Relaxed structures from a DFT study of a neutral Sb atom on As's site in clean GaAs(001)-β2(2×4)

They can include metastable forms and reference structures, such as a clean host or a free molecule. Learned potentials proposed many of the starting structures, and made any amorphous part.

A slab (As87Ga76H24Sb), relaxed in r2SCAN+rVV10 with the first 56 atoms held:
188
Lattice="15.9741 0 0 0 15.9741 0 0 0 27.5" pbc="T T F"
H 0.833 0 6
H 3.16 0 6
H 7.154 0 6
H 8.82 0 6
H 11.147 0 6
H 15.141 0 6
H 3.16 3.994 6
H 4.827 3.994 6
H 7.154 3.994 6
H 11.147 3.994 6
H 12.814 3.994 6
H 15.141 3.994 6
H 0.833 7.987 6
H 3.16 7.987 6
H 7.154 7.987 6
H 8.82 7.987 6
H 11.147 7.987 6
H 15.141 7.987 6
H 3.16 11.981 6
H 4.827 11.981 6
H 7.154 11.981 6
H 11.147 11.981 6
H 12.814 11.981 6
H 15.141 11.981 6
As 1.997 0 6.994
As 5.99 0 6.994
As 9.984 0 6.994
As 13.977 0 6.994
As 1.997 3.994 6.994
As 5.99 3.994 6.994
As 9.984 3.994 6.994
As 13.977 3.994 6.994
As 1.997 7.987 6.994
As 5.99 7.987 6.994
As 9.984 7.987 6.994
As 13.977 7.987 6.994
As 1.997 11.981 6.994
As 5.99 11.981 6.994
As 9.984 11.981 6.994
As 13.977 11.981 6.994
Ga 1.997 1.997 8.406
Ga 5.99 1.997 8.406
Ga 9.984 1.997 8.406
Ga 13.977 1.997 8.406
Ga 1.997 5.99 8.406
Ga 5.99 5.99 8.406
Ga 9.984 5.99 8.406
Ga 13.977 5.99 8.406
Ga 1.997 9.984 8.406
Ga 5.99 9.984 8.406
Ga 9.984 9.984 8.406
Ga 13.977 9.984 8.406
Ga 1.997 13.977 8.406
Ga 5.99 13.977 8.406
Ga 9.984 13.977 8.406
Ga 13.977 13.977 8.406
As 0.019 2.022 9.822
As 4.008 1.958 9.828
As 8.014 2.025 9.83
As 12 1.954 9.823
As 0.02 5.962 9.811
As 4.016 6.031 9.808
As 8.005 5.959 9.81
As 11.999 6.035 9.812
As 4.008 9.944 9.827
As 12 9.94 9.823
As 0.02 10.009 9.821
As 8.014 10.011 9.831
As 0.02 13.949 9.811
As 8.005 13.948 9.81
As 4.016 14.018 9.807
As 11.998 14.024 9.812
Ga 0.1 3.998 11.244
Ga 4.041 4.009 11.187
Ga 12.038 4.001 11.177
Ga 0.051 7.98 11.217
Ga 8.05 7.97 11.216
Ga 0.096 11.985 11.243
Ga 4.036 11.995 11.184
Ga 12.035 11.988 11.175
Ga 0.051 15.966 11.217
Ga 8.051 15.96 11.217
Ga 8.103 4.007 11.256
Ga 4.091 7.973 11.277
Ga 12.087 7.98 11.287
Ga 8.102 11.994 11.254
Ga 4.094 15.96 11.275
Ga 12.088 15.969 11.287
As 2.079 4.026 12.643
As 6.056 3.993 12.594
As 14.039 4.012 12.592
As 2.074 12.011 12.641
As 6.052 11.981 12.587
As 10.092 12.014 12.648
As 14.035 11.998 12.591
As 2.062 15.941 12.647
As 10.095 4.026 12.651
As 2.059 7.951 12.65
As 6.083 7.984 12.676
As 10.049 7.951 12.66
As 14.074 7.973 12.694
As 10.05 15.947 12.661
As 6.084 15.972 12.676
As 14.074 15.951 12.694
Ga 2.107 2.009 13.99
Ga 6.069 2.027 14.044
Ga 10.034 2.016 14.009
Ga 14.057 2.034 14.017
Ga 6.069 5.957 14.043
Ga 2.091 9.995 13.989
Ga 6.06 10.016 14.037
Ga 10.028 9.997 13.997
Ga 14.045 10.029 14.025
Ga 6.063 13.942 14.037
Ga 14.06 5.949 14.089
Ga 2.01 5.972 14.133
Ga 10.125 5.969 14.144
Ga 14.047 13.928 14.096
Ga 2.002 13.961 14.123
Ga 10.124 13.963 14.136
As 0.128 2.038 15.36
As 12.025 2.019 15.376
As 4.073 2.05 15.445
As 0.114 10.031 15.37
As 4.06 10.028 15.431
As 8.054 10.039 15.438
As 12.006 10.011 15.378
As 4.06 13.929 15.446
As 8.059 2.056 15.453
As 4.07 5.933 15.46
As 8.062 5.93 15.467
As 8.06 13.921 15.455
As 0.011 5.952 15.604
As 12.14 5.971 15.605
As 0.005 13.937 15.599
As 12.123 13.954 15.614
Ga 4.054 0.003 16.747
Ga 4.051 7.988 16.748
Ga 8.074 0.001 16.755
Ga 15.812 0.115 16.814
Ga 8.069 7.992 16.753
Ga 15.803 8.105 16.822
Ga 12.295 0.119 16.863
Ga 12.326 3.871 16.938
Ga 12.29 8.107 16.858
Ga 4.099 11.976 16.939
Ga 15.932 3.863 16.974
Ga 4.127 3.989 16.976
Ga 7.978 3.991 16.981
Ga 12.216 11.856 16.969
Ga 15.883 11.858 16.98
Ga 8.002 11.976 16.957
As 1.964 0.015 18.088
As 1.96 8.001 18.09
As 6.057 7.995 18.091
As 10.142 8.044 18.127
As 6.06 15.972 18.09
As 10.149 15.953 18.131
As 14.078 0.701 18.442
As 2.09 3.983 18.401
As 14.059 8.696 18.445
As 2.07 11.969 18.39
As 10.049 11.971 18.382
As 14.114 3.225 18.49
As 6.055 3.985 18.545
Sb 10.131 3.988 18.542
As 14.046 11.222 18.496
As 6.037 11.972 18.481
Ga 2.65 6.135 19.446
Ga 2.642 14.117 19.441
Ga 9.438 14.075 19.448
Ga 2.669 1.851 19.473
Ga 2.659 9.845 19.469
Ga 9.416 9.891 19.476
Ga 9.428 1.717 19.618
Ga 9.442 6.278 19.589
Ga 6.026 9.79 19.735
Ga 6.028 14.161 19.718
Ga 6.057 1.756 19.771
Ga 6.056 6.22 19.756
As 4.092 6.73 21.248
As 4.091 14.697 21.241
As 4.1 1.229 21.269
As 7.945 6.848 21.333
As 4.097 9.236 21.264
As 7.954 9.346 21.276
As 7.963 14.591 21.251
As 7.939 1.113 21.353

A slab (As87Ga76H24Sb), relaxed in r2SCAN+rVV10 with the first 56 atoms held:
188
Lattice="15.9741 0 0 0 15.9741 0 0 0 27.5" pbc="T T F"
H 0.833 0 6
H 3.16 0 6
H 7.154 0 6
H 8.82 0 6
H 11.147 0 6
H 15.141 0 6
H 3.16 3.994 6
H 4.827 3.994 6
H 7.154 3.994 6
H 11.147 3.994 6
H 12.814 3.994 6
H 15.141 3.994 6
H 0.833 7.987 6
H 3.16 7.987 6
H 7.154 7.987 6
H 8.82 7.987 6
H 11.147 7.987 6
H 15.141 7.987 6
H 3.16 11.981 6
H 4.827 11.981 6
H 7.154 11.981 6
H 11.147 11.981 6
H 12.814 11.981 6
H 15.141 11.981 6
As 1.997 0 6.994
As 5.99 0 6.994
As 9.984 0 6.994
As 13.977 0 6.994
As 1.997 3.994 6.994
As 5.99 3.994 6.994
As 9.984 3.994 6.994
As 13.977 3.994 6.994
As 1.997 7.987 6.994
As 5.99 7.987 6.994
As 9.984 7.987 6.994
As 13.977 7.987 6.994
As 1.997 11.981 6.994
As 5.99 11.981 6.994
As 9.984 11.981 6.994
As 13.977 11.981 6.994
Ga 1.997 1.997 8.406
Ga 5.99 1.997 8.406
Ga 9.984 1.997 8.406
Ga 13.977 1.997 8.406
Ga 1.997 5.99 8.406
Ga 5.99 5.99 8.406
Ga 9.984 5.99 8.406
Ga 13.977 5.99 8.406
Ga 1.997 9.984 8.406
Ga 5.99 9.984 8.406
Ga 9.984 9.984 8.406
Ga 13.977 9.984 8.406
Ga 1.997 13.977 8.406
Ga 5.99 13.977 8.406
Ga 9.984 13.977 8.406
Ga 13.977 13.977 8.406
As 0.019 2.021 9.822
As 4.008 1.956 9.826
As 8.013 2.023 9.827
As 12.001 1.954 9.822
As 0.02 5.965 9.813
As 4.015 6.034 9.809
As 8.005 5.961 9.809
As 12 6.037 9.813
As 4.007 9.943 9.828
As 12.001 9.94 9.824
As 0.019 10.008 9.823
As 8.014 10.011 9.829
As 0.019 13.95 9.813
As 8.005 13.945 9.808
As 4.015 14.018 9.808
As 12 14.022 9.813
Ga 0.099 3.999 11.242
Ga 4.037 4.007 11.181
Ga 8.102 4.005 11.249
Ga 12.039 4.001 11.174
Ga 0.048 7.98 11.225
Ga 8.051 7.973 11.216
Ga 0.098 11.984 11.245
Ga 4.035 11.994 11.185
Ga 12.04 11.986 11.177
Ga 0.049 15.967 11.221
Ga 8.047 15.958 11.212
Ga 4.089 7.975 11.282
Ga 12.091 7.982 11.289
Ga 8.104 11.992 11.253
Ga 4.093 15.96 11.277
Ga 12.09 15.969 11.285
As 2.077 4.024 12.64
As 6.053 3.988 12.581
As 10.093 4.024 12.64
As 14.04 4.015 12.591
As 2.074 12.011 12.646
As 6.053 11.982 12.584
As 10.096 12.011 12.646
As 14.04 11.994 12.597
As 2.061 15.944 12.65
As 10.048 15.943 12.65
As 2.057 7.958 12.659
As 6.084 7.982 12.677
As 10.052 7.958 12.659
As 14.071 7.972 12.707
As 6.085 15.969 12.677
As 14.071 15.958 12.701
Ga 2.098 2.012 13.993
Ga 6.065 2.028 14.038
Ga 10.033 2.011 13.992
Ga 14.052 2.046 14.025
Ga 6.065 5.945 14.031
Ga 2.088 10.001 14.006
Ga 6.065 10.019 14.034
Ga 10.044 10 14.006
Ga 14.052 10.029 14.04
Ga 6.066 13.938 14.039
Ga 14.053 5.942 14.101
Ga 2.009 5.97 14.127
Ga 10.124 5.969 14.127
Ga 14.053 13.928 14.095
Ga 2.008 13.963 14.126
Ga 10.124 13.963 14.126
As 0.12 2.048 15.373
As 4.069 2.043 15.438
As 12.011 2.032 15.374
As 8.063 2.053 15.437
As 4.071 5.93 15.448
As 8.062 5.92 15.447
As 0.114 10.034 15.4
As 4.071 10.031 15.436
As 8.06 10.041 15.434
As 12.018 10.018 15.402
As 4.066 13.921 15.453
As 8.066 13.911 15.452
As 0.014 5.949 15.604
As 12.119 5.954 15.605
As 0.012 13.951 15.598
As 12.12 13.956 15.599
Ga 4.076 7.983 16.738
Ga 8.057 7.983 16.726
Ga 4.055 15.972 16.747
Ga 8.078 15.972 16.736
Ga 12.3 0.12 16.836
Ga 15.809 0.124 16.824
Ga 15.854 8.087 16.842
Ga 12.254 8.083 16.853
Ga 12.214 3.867 16.978
Ga 15.895 3.871 16.987
Ga 4.12 3.985 16.957
Ga 8.015 3.985 16.965
Ga 12.212 11.882 16.983
Ga 15.896 11.886 16.992
Ga 4.121 11.971 16.958
Ga 8.014 11.971 16.966
As 1.966 0.01 18.097
As 6.069 -0.001 18.078
As 10.162 0.009 18.094
As 2.008 7.99 18.09
As 6.07 7.985 18.083
As 10.119 7.99 18.087
As 14.058 0.707 18.44
As 2.085 3.977 18.401
As 10.053 3.977 18.404
As 2.087 11.965 18.402
As 10.051 11.964 18.404
As 14.052 3.235 18.497
As 6.066 3.98 18.506
As 14.052 11.438 18.541
As 6.066 11.969 18.506
Sb 14.058 8.725 18.67
Ga 2.68 6.12 19.448
Ga 9.453 6.12 19.448
Ga 2.666 14.114 19.446
Ga 9.468 14.113 19.447
Ga 2.684 1.849 19.473
Ga 9.451 1.849 19.473
Ga 2.693 9.838 19.472
Ga 9.441 9.838 19.472
Ga 6.069 1.774 19.743
Ga 6.068 6.192 19.731
Ga 6.068 9.762 19.745
Ga 6.068 14.182 19.727
As 4.127 6.715 21.248
As 4.123 14.705 21.239
As 8.013 14.704 21.242
As 4.131 1.237 21.261
As 8.006 1.237 21.263
As 8.009 6.714 21.25
As 4.132 9.222 21.266
As 8.004 9.223 21.268

A slab (As87Ga76H24Sb), relaxed in r2SCAN+rVV10 with the first 56 atoms held:
188
Lattice="15.9741 0 0 0 15.9741 0 0 0 27.5" pbc="T T F"
H 0.833 0 6
H 3.16 0 6
H 7.154 0 6
H 8.82 0 6
H 11.147 0 6
H 15.141 0 6
H 3.16 3.994 6
H 4.827 3.994 6
H 7.154 3.994 6
H 11.147 3.994 6
H 12.814 3.994 6
H 15.141 3.994 6
H 0.833 7.987 6
H 3.16 7.987 6
H 7.154 7.987 6
H 8.82 7.987 6
H 11.147 7.987 6
H 15.141 7.987 6
H 3.16 11.981 6
H 4.827 11.981 6
H 7.154 11.981 6
H 11.147 11.981 6
H 12.814 11.981 6
H 15.141 11.981 6
As 1.997 0 6.994
As 5.99 0 6.994
As 9.984 0 6.994
As 13.977 0 6.994
As 1.997 3.994 6.994
As 5.99 3.994 6.994
As 9.984 3.994 6.994
As 13.977 3.994 6.994
As 1.997 7.987 6.994
As 5.99 7.987 6.994
As 9.984 7.987 6.994
As 13.977 7.987 6.994
As 1.997 11.981 6.994
As 5.99 11.981 6.994
As 9.984 11.981 6.994
As 13.977 11.981 6.994
Ga 1.997 1.997 8.406
Ga 5.99 1.997 8.406
Ga 9.984 1.997 8.406
Ga 13.977 1.997 8.406
Ga 1.997 5.99 8.406
Ga 5.99 5.99 8.406
Ga 9.984 5.99 8.406
Ga 13.977 5.99 8.406
Ga 1.997 9.984 8.406
Ga 5.99 9.984 8.406
Ga 9.984 9.984 8.406
Ga 13.977 9.984 8.406
Ga 1.997 13.977 8.406
Ga 5.99 13.977 8.406
Ga 9.984 13.977 8.406
Ga 13.977 13.977 8.406
As 0.019 2.021 9.823
As 4.007 1.957 9.828
As 8.014 2.025 9.829
As 12.001 1.953 9.824
As 0.02 5.963 9.813
As 4.015 6.031 9.809
As 8.005 5.958 9.809
As 12 6.035 9.813
As 4.008 9.944 9.826
As 12.001 9.939 9.823
As 0.019 10.006 9.822
As 8.013 10.012 9.827
As 8.004 13.948 9.808
As 0.019 13.953 9.813
As 4.015 14.021 9.808
As 12 14.025 9.813
Ga 0.1 3.998 11.244
Ga 4.035 4.007 11.187
Ga 12.039 4 11.176
Ga 0.048 7.978 11.223
Ga 8.048 7.973 11.211
Ga 0.1 11.985 11.24
Ga 4.038 11.995 11.182
Ga 8.101 11.994 11.25
Ga 12.039 11.987 11.172
Ga 0.047 15.968 11.226
Ga 8.05 15.96 11.214
Ga 8.105 4.005 11.254
Ga 4.092 7.975 11.276
Ga 12.092 7.98 11.287
Ga 4.09 15.962 11.28
Ga 12.092 15.97 11.29
As 2.074 4.023 12.648
As 6.054 3.995 12.586
As 10.096 4.022 12.648
As 14.04 4.009 12.594
As 2.078 12.011 12.639
As 6.053 11.982 12.586
As 10.093 12.01 12.639
As 14.04 11.997 12.587
As 2.061 7.956 12.65
As 6.085 7.987 12.674
As 10.048 7.955 12.65
As 14.071 7.964 12.707
As 2.058 15.943 12.656
As 10.051 15.942 12.655
As 6.085 15.971 12.676
As 14.071 15.961 12.711
Ga 2.088 2.009 14.005
Ga 6.065 2.03 14.035
Ga 10.043 2.009 14.004
Ga 14.052 2.05 14.041
Ga 6.066 5.957 14.033
Ga 2.098 9.999 13.992
Ga 6.065 10.019 14.038
Ga 10.034 9.998 13.992
Ga 14.052 10.031 14.024
Ga 6.066 13.94 14.038
Ga 14.053 5.933 14.104
Ga 2.009 5.976 14.127
Ga 10.124 5.975 14.127
Ga 14.053 13.923 14.095
Ga 2.008 13.956 14.125
Ga 10.124 13.955 14.125
As 0.115 2.047 15.399
As 4.07 2.048 15.437
As 12.015 2.032 15.4
As 8.061 2.058 15.435
As 4.07 5.941 15.45
As 8.063 5.931 15.449
As 0.12 10.032 15.372
As 4.069 10.036 15.437
As 8.063 10.046 15.436
As 12.011 10.017 15.373
As 4.066 13.925 15.452
As 8.066 13.915 15.451
As 0.016 5.958 15.606
As 12.117 5.963 15.606
As 0.013 13.932 15.597
As 12.119 13.937 15.598
Ga 4.058 0.004 16.745
Ga 8.075 0.004 16.733
Ga 4.057 7.991 16.746
Ga 8.076 7.991 16.734
Ga 12.295 0.094 16.839
Ga 15.813 0.098 16.828
Ga 12.298 8.105 16.836
Ga 15.811 8.109 16.825
Ga 12.154 3.89 16.997
Ga 15.954 3.894 17.006
Ga 4.139 3.992 16.953
Ga 7.996 3.992 16.961
Ga 12.216 11.854 16.975
Ga 15.893 11.858 16.985
Ga 4.119 11.978 16.958
Ga 8.017 11.977 16.966
As 1.972 0.016 18.096
As 6.07 0.003 18.079
As 10.156 0.015 18.093
As 1.97 8.005 18.097
As 6.069 7.993 18.079
As 10.159 8.004 18.094
As 2.126 3.99 18.403
As 10.013 3.99 18.405
As 14.058 8.692 18.438
As 2.082 11.971 18.399
As 10.057 11.971 18.402
As 14.058 0.496 18.472
As 6.066 3.987 18.511
As 14.052 11.219 18.497
As 6.066 11.974 18.503
Sb 14.052 3.2 18.719
Ga 2.681 6.142 19.447
Ga 9.453 6.141 19.448
Ga 2.665 14.119 19.445
Ga 9.468 14.118 19.446
Ga 2.694 1.854 19.472
Ga 9.442 1.854 19.473
Ga 2.684 9.847 19.473
Ga 9.45 9.847 19.473
Ga 6.069 1.777 19.743
Ga 6.068 6.204 19.73
Ga 6.069 9.77 19.742
Ga 6.069 14.185 19.727
As 4.127 6.731 21.247
As 8.009 6.73 21.249
As 4.124 14.705 21.24
As 8.012 14.704 21.242
As 4.133 1.237 21.264
As 8.004 1.237 21.266
As 4.132 9.237 21.262
As 8.005 9.237 21.264

A slab (As87Ga76H24Sb), relaxed in r2SCAN+rVV10 with the first 56 atoms held:
188
Lattice="15.9741 0 0 0 15.9741 0 0 0 27.5" pbc="T T F"
H 0.833 0 6
H 3.16 0 6
H 7.154 0 6
H 8.82 0 6
H 11.147 0 6
H 15.141 0 6
H 3.16 3.994 6
H 4.827 3.994 6
H 7.154 3.994 6
H 11.147 3.994 6
H 12.814 3.994 6
H 15.141 3.994 6
H 0.833 7.987 6
H 3.16 7.987 6
H 7.154 7.987 6
H 8.82 7.987 6
H 11.147 7.987 6
H 15.141 7.987 6
H 3.16 11.981 6
H 4.827 11.981 6
H 7.154 11.981 6
H 11.147 11.981 6
H 12.814 11.981 6
H 15.141 11.981 6
As 1.997 0 6.994
As 5.99 0 6.994
As 9.984 0 6.994
As 13.977 0 6.994
As 1.997 3.994 6.994
As 5.99 3.994 6.994
As 9.984 3.994 6.994
As 13.977 3.994 6.994
As 1.997 7.987 6.994
As 5.99 7.987 6.994
As 9.984 7.987 6.994
As 13.977 7.987 6.994
As 1.997 11.981 6.994
As 5.99 11.981 6.994
As 9.984 11.981 6.994
As 13.977 11.981 6.994
Ga 1.997 1.997 8.406
Ga 5.99 1.997 8.406
Ga 9.984 1.997 8.406
Ga 13.977 1.997 8.406
Ga 1.997 5.99 8.406
Ga 5.99 5.99 8.406
Ga 9.984 5.99 8.406
Ga 13.977 5.99 8.406
Ga 1.997 9.984 8.406
Ga 5.99 9.984 8.406
Ga 9.984 9.984 8.406
Ga 13.977 9.984 8.406
Ga 1.997 13.977 8.406
Ga 5.99 13.977 8.406
Ga 9.984 13.977 8.406
Ga 13.977 13.977 8.406
As 4.004 1.947 9.822
As 12.004 1.943 9.817
As 0.019 2.02 9.824
As 8.014 2.024 9.832
As 0.02 5.963 9.814
As 4.014 6.032 9.809
As 8.004 5.959 9.81
As 12.001 6.035 9.812
As 12.004 9.948 9.818
As 0.019 10.008 9.824
As 4.004 9.952 9.823
As 8.014 10.011 9.832
As 8.004 13.947 9.812
As 0.02 13.951 9.814
As 4.016 14.02 9.811
As 11.999 14.024 9.814
Ga 0.1 3.997 11.245
Ga 4.026 3.995 11.171
Ga 12.049 3.988 11.161
Ga 0.049 7.98 11.225
Ga 8.05 7.969 11.217
Ga 0.099 11.986 11.245
Ga 4.038 11.997 11.19
Ga 12.038 11.99 11.179
Ga 0.048 15.967 11.226
Ga 8.048 15.959 11.221
Ga 8.103 4.009 11.256
Ga 4.081 7.985 11.267
Ga 12.101 7.991 11.274
Ga 8.102 11.994 11.257
Ga 4.093 15.959 11.286
Ga 12.088 15.966 11.293
As 2.076 4.026 12.647
As 6.036 3.974 12.571
As 10.113 4.009 12.628
As 14.041 4.011 12.593
As 10.068 7.968 12.639
As 2.076 12.014 12.648
As 6.054 11.979 12.596
As 14.039 11.999 12.595
As 6.085 -0.001 12.689
As 2.058 7.953 12.656
As 6.068 7.998 12.664
As 14.072 7.967 12.705
As 10.094 12.014 12.651
As 2.059 15.942 12.659
As 10.048 15.944 12.665
As 14.07 15.955 12.708
Ga 2.097 2.013 14
Ga 10.034 2.014 14.012
Ga 14.051 2.045 14.032
Ga 5.962 5.95 13.981
Ga 2.097 9.998 13.997
Ga 10.038 9.999 14.005
Ga 14.052 10.03 14.03
Ga 6.063 13.94 14.048
Ga 6.066 2.032 14.059
Ga 14.072 5.938 14.104
Ga 1.991 5.972 14.14
Ga 10.235 5.972 14.075
Ga 6.064 10.016 14.054
Ga 14.049 13.926 14.105
Ga 2.005 13.96 14.138
Ga 10.123 13.96 14.143
As 0.12 2.045 15.38
As 12.013 2.029 15.389
As 0.12 10.033 15.377
As 4.065 10.033 15.447
As 12.014 10.019 15.386
As 4.066 2.043 15.452
As 8.064 2.034 15.468
As 4.034 5.933 15.469
Sb 8.069 5.919 15.484
As 8.066 10.079 15.454
As 4.064 13.922 15.464
As 8.062 13.915 15.466
As 0.011 5.953 15.619
As 12.161 5.959 15.623
As 0.005 13.941 15.612
As 12.122 13.947 15.62
Ga 15.808 0.12 16.832
Ga 4.061 7.99 16.758
Ga 8.097 8.102 16.841
Ga 12.306 8.108 16.85
Ga 15.815 8.11 16.832
Ga 4.054 15.972 16.763
Ga 8.072 15.959 16.758
Ga 12.294 0.115 16.854
Ga 12.222 3.863 16.994
Ga 15.897 3.868 16.996
Ga 4.121 3.98 16.978
Ga 12.215 11.856 16.991
Ga 15.889 11.858 16.99
Ga 4.115 11.973 16.97
Ga 8.01 11.994 16.987
Ga 8.019 3.881 17.095
As 1.963 0.01 18.106
As 6.062 0.003 18.103
As 10.157 0.013 18.118
As 1.971 7.999 18.105
As 6.055 8.012 18.123
As 10.2 8.022 18.168
As 2.083 3.975 18.417
As 14.068 8.694 18.449
As 2.075 11.963 18.405
As 10.052 11.971 18.42
As 14.06 0.703 18.45
As 14.059 3.228 18.511
As 10.087 3.959 18.481
As 14.053 11.22 18.507
As 6.055 11.968 18.523
As 6.04 3.96 18.571
Ga 2.672 1.844 19.495
Ga 9.464 1.836 19.533
Ga 2.657 6.129 19.461
Ga 9.468 6.131 19.477
Ga 2.664 9.84 19.492
Ga 9.46 9.859 19.526
Ga 2.648 14.109 19.455
Ga 9.463 14.115 19.464
Ga 6.049 14.176 19.742
Ga 6.039 1.756 19.797
Ga 6.058 6.201 19.755
Ga 6.028 9.775 19.789
As 4.097 1.21 21.297
As 7.989 1.217 21.3
As 4.104 6.725 21.262
As 8.002 6.726 21.265
As 4.086 9.232 21.302
As 7.981 9.235 21.287
As 4.099 14.681 21.257
As 7.996 14.685 21.258

A slab (As87Ga76H24Sb), relaxed in r2SCAN+rVV10 with the first 56 atoms held:
188
Lattice="15.9741 0 0 0 15.9741 0 0 0 27.5" pbc="T T F"
H 0.833 0 6
H 3.16 0 6
H 7.154 0 6
H 8.82 0 6
H 11.147 0 6
H 15.141 0 6
H 3.16 3.994 6
H 4.827 3.994 6
H 7.154 3.994 6
H 11.147 3.994 6
H 12.814 3.994 6
H 15.141 3.994 6
H 0.833 7.987 6
H 3.16 7.987 6
H 7.154 7.987 6
H 8.82 7.987 6
H 11.147 7.987 6
H 15.141 7.987 6
H 3.16 11.981 6
H 4.827 11.981 6
H 7.154 11.981 6
H 11.147 11.981 6
H 12.814 11.981 6
H 15.141 11.981 6
As 1.997 0 6.994
As 5.99 0 6.994
As 9.984 0 6.994
As 13.977 0 6.994
As 1.997 3.994 6.994
As 5.99 3.994 6.994
As 9.984 3.994 6.994
As 13.977 3.994 6.994
As 1.997 7.987 6.994
As 5.99 7.987 6.994
As 9.984 7.987 6.994
As 13.977 7.987 6.994
As 1.997 11.981 6.994
As 5.99 11.981 6.994
As 9.984 11.981 6.994
As 13.977 11.981 6.994
Ga 1.997 1.997 8.406
Ga 5.99 1.997 8.406
Ga 9.984 1.997 8.406
Ga 13.977 1.997 8.406
Ga 1.997 5.99 8.406
Ga 5.99 5.99 8.406
Ga 9.984 5.99 8.406
Ga 13.977 5.99 8.406
Ga 1.997 9.984 8.406
Ga 5.99 9.984 8.406
Ga 9.984 9.984 8.406
Ga 13.977 9.984 8.406
Ga 1.997 13.977 8.406
Ga 5.99 13.977 8.406
Ga 9.984 13.977 8.406
Ga 13.977 13.977 8.406
As 0.02 2.02 9.825
As 4.009 1.957 9.832
As 8.013 2.023 9.833
As 12 1.953 9.825
As 0.02 5.963 9.813
As 4.012 6.024 9.803
As 8.004 5.959 9.811
As 12.003 6.027 9.806
As 4.007 9.945 9.829
As 12.002 9.941 9.823
As 0.02 10.008 9.825
As 8.013 10.011 9.831
As 8.004 13.946 9.811
As 0.02 13.952 9.813
As 4.012 14.03 9.802
As 12.003 14.034 9.805
Ga 0.099 3.998 11.245
Ga 4.038 4.007 11.191
Ga 12.038 3.998 11.179
Ga 0.049 7.978 11.224
Ga 8.049 7.973 11.216
Ga 0.1 11.987 11.245
Ga 4.027 12.008 11.173
Ga 12.051 12.002 11.16
Ga 0.048 15.966 11.226
Ga 8.048 15.958 11.221
Ga 8.102 4.006 11.257
Ga 4.082 7.963 11.268
Ga 12.103 7.97 11.273
Ga 8.102 11.992 11.256
Ga 4.092 15.962 11.286
Ga 12.088 15.97 11.293
As 2.075 4.026 12.648
As 6.054 3.995 12.597
As 14.039 4.011 12.595
As 10.068 7.935 12.635
As 2.076 12.014 12.647
As 6.036 11.998 12.572
As 10.113 12.033 12.625
As 14.041 11.999 12.594
As 10.093 4.024 12.651
As 2.058 7.955 12.656
As 6.069 7.97 12.665
As 14.073 7.97 12.705
As 2.058 15.941 12.66
As 10.048 15.938 12.664
As 6.085 15.967 12.689
As 14.07 15.955 12.708
Ga 10.139 9.997 13.925
Ga 2.096 2.012 14.001
Ga 6.062 2.029 14.049
Ga 10.029 2.01 14.005
Ga 14.047 2.044 14.033
Ga 2.083 9.999 14
Ga 5.966 10.019 13.985
Ga 14.069 10.032 14.034
Ga 14.053 5.94 14.101
Ga 2.004 5.974 14.135
Ga 6.065 5.954 14.054
Ga 10.131 5.97 14.143
Ga 6.066 13.937 14.059
Ga 14.052 13.925 14.104
Ga 2.005 13.959 14.138
Ga 10.127 13.957 14.151
As 0.116 2.047 15.379
As 4.065 2.046 15.449
As 12.007 2.03 15.386
As 0.121 10.036 15.384
As 12.044 10.018 15.386
As 8.057 2.053 15.45
As 4.063 5.936 15.463
As 8.07 5.891 15.47
As 4.035 10.035 15.454
Sb 8.073 10.05 15.472
As 4.064 13.925 15.468
As 8.068 13.934 15.485
As 0.006 5.956 15.612
As 12.128 5.957 15.619
As 0.006 13.942 15.615
As 12.127 13.948 15.623
Ga 4.054 0.003 16.763
Ga 8.071 0.016 16.758
Ga 15.807 0.123 16.832
Ga 8.098 7.875 16.845
Ga 4.06 7.986 16.758
Ga 15.814 8.109 16.833
Ga 12.293 0.119 16.854
Ga 12.305 8.099 16.85
Ga 12.213 3.866 16.991
Ga 15.888 3.874 16.991
Ga 4.114 3.989 16.97
Ga 8.009 3.968 16.986
Ga 12.221 11.86 16.993
Ga 15.894 11.862 16.997
Ga 4.121 11.981 16.979
Ga 8.021 12.08 17.098
As 1.962 0.017 18.106
As 6.061 0 18.103
As 10.156 0.014 18.118
As 1.969 8.002 18.105
As 6.054 7.966 18.124
As 10.202 7.978 18.17
As 14.058 0.708 18.45
As 2.074 3.986 18.405
As 10.051 3.977 18.42
As 2.082 11.974 18.418
As 14.051 3.233 18.507
As 6.055 3.985 18.523
As 14.066 8.691 18.451
As 14.057 11.218 18.511
As 10.089 11.99 18.483
As 6.04 11.993 18.572
Ga 2.667 1.863 19.482
Ga 9.444 1.856 19.492
Ga 2.645 6.132 19.465
Ga 9.478 6.112 19.499
Ga 2.675 9.842 19.489
Ga 9.454 9.84 19.509
Ga 2.652 14.128 19.468
Ga 9.482 14.135 19.506
Ga 6.048 1.784 19.759
Ga 6.028 6.184 19.774
Ga 6.058 9.759 19.772
Ga 6.039 14.204 19.781
As 4.106 1.264 21.28
As 7.988 1.259 21.28
As 4.078 6.712 21.279
As 7.988 6.709 21.266
As 4.11 9.219 21.285
As 7.995 9.218 21.287
As 4.089 14.734 21.275
As 7.996 14.727 21.278
